Relaxed structures: I4/mmm Ba3In2O6(001) on I-43d Th3P4(100)

4 cells of Ba3In2O6(001) on 1 of Th3P4(100), with [100] along [001]; the film is strained by +3.1% and +3.1% in the plane and −2.1% along its normal. The learned potential PET-MAD placed the film on the substrate, for up to three pairs of terminations. DFT then relaxed up to 6 Å on each side of the interface, with the rest of the substrate held and the rest of the film rigid, and the same atoms of each slab alone.

The interface (36 Ba, 24 In, 72 O, 44 P and 33 Th atoms), relaxed in r2SCAN+rVV10:
209
Lattice="8.6495 0 0 0 8.6495 0 0 0 69.12" pbc="T T F"
Th 4.012 1.067 7.383
P 3.296 7.074 7.549
P 1.468 1.735 7.743
Th 2.147 4.501 8.35
P 4.912 3.606 8.46
P 8.042 4.973 8.624
Th 7.559 2.199 9.248
Th 5.563 6.391 9.209
P 4.982 0.603 9.919
P 7.952 8.011 9.87
Th 2.078 8.625 10.257
P 2.863 5.871 10.742
P 1.489 2.854 10.758
Th 4.309 3.215 11.389
Th 8.644 5.421 11.413
P 7.156 2.82 12.024
P 5.806 5.821 12.03
Th 6.491 8.647 12.446
P 3.647 0.678 12.864
P 0.678 7.971 12.864
Th 1.081 2.162 13.542
Th 3.244 6.487 13.542
P 3.647 3.647 14.22
P 0.678 5.003 14.22
Th 6.487 4.325 14.623
P 7.165 1.484 15.026
P 5.809 7.165 15.026
Th 4.325 1.081 15.705
Th 0 7.568 15.705
P 1.484 1.484 16.383
P 2.841 7.165 16.383
Th 2.162 4.325 16.786
P 5.003 3.647 17.189
P 7.971 5.003 17.189
Th 7.568 2.162 17.867
Th 5.406 6.487 17.867
P 5.003 0.678 18.545
P 7.971 7.971 18.545
Th 2.162 0 18.948
P 1.484 2.841 19.351
P 2.841 5.809 19.351
Th 4.325 3.244 20.029
Th 0 5.406 20.029
P 7.165 2.841 20.708
P 5.809 5.809 20.708
Th 6.487 0 21.11
P 3.647 0.678 21.513
P 0.678 7.971 21.513
Th 1.081 2.162 22.192
Th 3.244 6.487 22.192
P 3.647 3.647 22.87
P 0.678 5.003 22.87
Th 6.487 4.325 23.273
P 7.165 1.484 23.676
P 5.809 7.165 23.676
Th 4.325 1.081 24.354
Th 0 7.568 24.354
P 1.484 1.484 25.032
P 2.841 7.165 25.032
Th 2.161 4.338 25.399
P 5.016 3.66 25.829
P 7.949 5.007 25.819
Th 7.568 2.159 26.57
Th 5.379 6.5 26.572
P 5.026 0.728 27.133
P 8.045 7.956 27.416
Th 2.279 0.015 27.55
P 1.482 2.892 27.86
P 2.811 5.837 27.981
Th 4.303 3.405 28.619
Th 8.617 5.297 28.575
P 7.02 2.758 29.446
P 5.842 5.835 29.371
P 0.202 8.014 29.48
Th 6.024 8.625 29.934
P 3.462 1.087 30.065
Th 0.899 2.045 30.637
O 1.049 3.775 32.05
O 5.875 8.493 32.097
O 0.763 0.645 32.203
Ba 3.461 6.228 32.663
Ba 7.384 6.176 32.714
O 5.349 4.202 32.845
Ba 7.216 2.32 33.015
Ba 3.463 2.243 33.055
O 1.082 6.448 34.024
In 1.059 8.622 34.193
In 1.081 4.233 34.26
O 3.247 8.498 34.322
In 5.474 8.526 34.343
O 5.417 6.516 34.642
O 7.714 4.311 34.708
O 3.086 4.362 34.721
O 7.623 8.555 34.7
O 5.397 1.893 34.807
O 1.15 2.083 34.763
In 5.382 4.324 34.976
Ba 3.264 6.453 36.536
Ba 3.243 2.143 36.605
Ba 7.61 2.112 36.583
Ba 7.578 6.447 36.551
O 1.101 2.13 38.256
O 5.426 2.13 38.256
O 3.259 4.292 38.258
O 7.584 4.292 38.258
O 1.101 6.455 38.256
O 5.426 6.455 38.256
O 3.259 8.617 38.258
O 7.584 8.617 38.258
In 1.097 4.293 38.616
In 5.422 4.293 38.616
In 1.097 8.617 38.616
In 5.422 8.617 38.616
Ba 3.259 2.13 40.321
Ba 7.584 2.13 40.321
Ba 3.259 6.455 40.321
Ba 7.584 6.455 40.321
O 1.097 4.292 40.678
O 5.421 4.292 40.678
O 1.097 8.617 40.678
O 5.421 8.617 40.678
O 3.259 2.129 42.829
O 7.583 2.129 42.829
O 3.259 6.454 42.829
O 7.583 6.454 42.829
Ba 1.097 4.292 43.186
Ba 5.422 4.292 43.186
Ba 1.097 8.617 43.186
Ba 5.422 8.617 43.186
In 3.26 2.13 44.892
In 7.585 2.13 44.892
In 3.26 6.455 44.892
In 7.585 6.455 44.892
O 3.263 4.292 45.25
O 7.588 4.292 45.25
O 3.263 8.617 45.25
O 7.588 8.617 45.25
O 1.097 2.131 45.251
O 5.422 2.131 45.251
O 1.097 6.456 45.251
O 5.422 6.456 45.251
Ba 1.098 4.293 47.024
Ba 5.423 4.293 47.024
Ba 1.098 8.617 47.024
Ba 5.423 8.617 47.024
O 1.097 2.13 48.799
O 5.422 2.13 48.799
O 3.263 4.292 48.796
O 7.588 4.292 48.796
O 1.097 6.455 48.799
O 5.422 6.455 48.799
O 3.263 8.617 48.796
O 7.588 8.617 48.796
In 3.26 2.13 49.157
In 7.584 2.13 49.157
In 3.26 6.455 49.157
In 7.584 6.455 49.157
Ba 1.097 4.293 50.862
Ba 5.422 4.293 50.862
Ba 1.097 8.617 50.862
Ba 5.422 8.617 50.862
O 3.259 2.13 51.219
O 7.584 2.13 51.219
O 3.259 6.455 51.219
O 7.584 6.455 51.219
O 1.096 4.292 53.37
O 5.421 4.292 53.37
O 1.096 8.617 53.37
O 5.421 8.617 53.37
Ba 3.259 2.13 53.727
Ba 7.584 2.13 53.727
Ba 3.259 6.455 53.727
Ba 7.584 6.455 53.727
In 1.097 4.292 55.432
In 5.422 4.292 55.432
In 1.097 8.617 55.432
In 5.422 8.617 55.432
O 1.1 2.129 55.791
O 5.425 2.129 55.791
O 3.259 4.294 55.792
O 7.584 4.294 55.792
O 1.1 6.454 55.791
O 5.425 6.454 55.791
O 3.259 8.618 55.792
O 7.584 8.618 55.792
Ba 3.26 2.13 57.568
Ba 7.584 2.13 57.568
Ba 3.26 6.454 57.568
Ba 7.584 6.454 57.568
O 1.097 2.131 59.349
O 5.421 2.131 59.349
O 3.26 4.291 59.35
O 7.585 4.291 59.35
O 1.097 6.456 59.349
O 5.421 6.456 59.349
O 3.26 8.616 59.35
O 7.585 8.616 59.35
In 1.099 4.295 59.717
In 5.424 4.295 59.717
In 1.099 8.62 59.717
In 5.424 8.62 59.717
Ba 3.263 2.127 61.406
Ba 7.588 2.127 61.406
Ba 3.263 6.452 61.406
Ba 7.588 6.452 61.406
O 1.088 4.3 61.757
O 5.413 4.3 61.757
O 1.088 8.625 61.757
O 5.413 8.625 61.757

The strained slab of I4/mmm Ba3In2O6(001) alone (36 Ba, 24 In and 72 O atoms), relaxed in r2SCAN+rVV10:
132
Lattice="8.6495 0 0 0 8.6495 0 0 0 43.2" pbc="T T F"
O 0.777 4.308 6.895
O 5.858 4.305 6.894
O 1.532 8.633 6.894
O 5.101 8.637 6.894
Ba 3.32 1.941 7.216
Ba 7.642 2.348 7.218
Ba 7.646 6.261 7.215
Ba 3.318 6.677 7.218
In 1.174 4.307 8.902
In 5.463 4.308 8.902
In 1.138 8.633 8.902
In 5.499 8.632 8.902
O 3.318 4.306 9.171
O 7.643 8.632 9.171
O 1.156 2.145 9.256
O 5.482 2.145 9.255
O 1.157 6.47 9.254
O 5.48 6.47 9.253
O 7.643 4.308 9.375
O 3.318 8.632 9.375
Ba 3.318 2.137 11.051
Ba 7.643 2.152 11.052
Ba 3.318 6.477 11.052
Ba 7.643 6.461 11.051
O 1.158 2.143 12.822
O 5.483 2.143 12.822
O 3.317 4.306 12.825
O 7.642 4.306 12.825
O 1.158 6.468 12.822
O 5.483 6.468 12.822
O 3.317 8.631 12.825
O 7.642 8.631 12.825
In 1.155 4.306 13.183
In 5.479 4.306 13.183
In 1.155 8.631 13.183
In 5.479 8.631 13.183
Ba 3.317 2.144 14.888
Ba 7.642 2.144 14.888
Ba 3.317 6.469 14.888
Ba 7.642 6.469 14.888
O 1.154 4.306 15.245
O 5.479 4.306 15.245
O 1.154 8.631 15.245
O 5.479 8.631 15.245
O 3.316 2.143 17.396
O 7.641 2.143 17.396
O 3.316 6.468 17.396
O 7.641 6.468 17.396
Ba 1.155 4.306 17.753
Ba 5.479 4.306 17.753
Ba 1.155 8.631 17.753
Ba 5.479 8.631 17.753
In 3.317 2.143 19.458
In 7.642 2.143 19.458
In 3.317 6.468 19.458
In 7.642 6.468 19.458
O 1.155 2.145 19.818
O 5.479 2.145 19.818
O 3.32 4.306 19.817
O 7.645 4.306 19.817
O 1.155 6.47 19.818
O 5.479 6.47 19.818
O 3.32 8.63 19.817
O 7.645 8.63 19.817
Ba 1.156 4.306 21.59
Ba 5.481 4.306 21.59
Ba 1.156 8.631 21.59
Ba 5.481 8.631 21.59
O 1.154 2.144 23.365
O 5.479 2.144 23.365
O 3.321 4.306 23.363
O 7.645 4.306 23.363
O 1.154 6.468 23.365
O 5.479 6.468 23.365
O 3.321 8.63 23.363
O 7.645 8.63 23.363
In 3.317 2.144 23.724
In 7.642 2.144 23.724
In 3.317 6.469 23.724
In 7.642 6.469 23.724
Ba 1.154 4.306 25.429
Ba 5.479 4.306 25.429
Ba 1.154 8.631 25.429
Ba 5.479 8.631 25.429
O 3.317 2.144 25.786
O 7.641 2.144 25.786
O 3.317 6.468 25.786
O 7.641 6.468 25.786
O 1.154 4.306 27.937
O 5.479 4.306 27.937
O 1.154 8.63 27.937
O 5.479 8.63 27.937
Ba 3.317 2.143 28.294
Ba 7.642 2.143 28.294
Ba 3.317 6.468 28.294
Ba 7.642 6.468 28.294
In 1.155 4.306 29.999
In 5.48 4.306 29.999
In 1.155 8.631 29.999
In 5.48 8.631 29.999
O 1.158 2.143 30.357
O 5.483 2.143 30.357
O 3.317 4.307 30.358
O 7.642 4.307 30.358
O 1.158 6.468 30.357
O 5.483 6.468 30.357
O 3.317 8.632 30.358
O 7.642 8.632 30.358
Ba 3.317 2.143 32.135
Ba 7.642 2.143 32.135
Ba 3.317 6.468 32.135
Ba 7.642 6.468 32.135
O 1.154 2.145 33.916
O 5.479 2.145 33.916
O 3.318 4.305 33.916
O 7.642 4.305 33.916
O 1.154 6.47 33.916
O 5.479 6.47 33.916
O 3.318 8.63 33.916
O 7.642 8.63 33.916
In 1.157 4.309 34.284
In 5.482 4.309 34.284
In 1.157 8.634 34.284
In 5.482 8.634 34.284
Ba 3.32 2.141 35.973
Ba 7.645 2.141 35.973
Ba 3.32 6.466 35.973
Ba 7.645 6.466 35.973
O 1.145 4.314 36.324
O 5.47 4.314 36.324
O 1.145 8.638 36.324
O 5.47 8.638 36.324
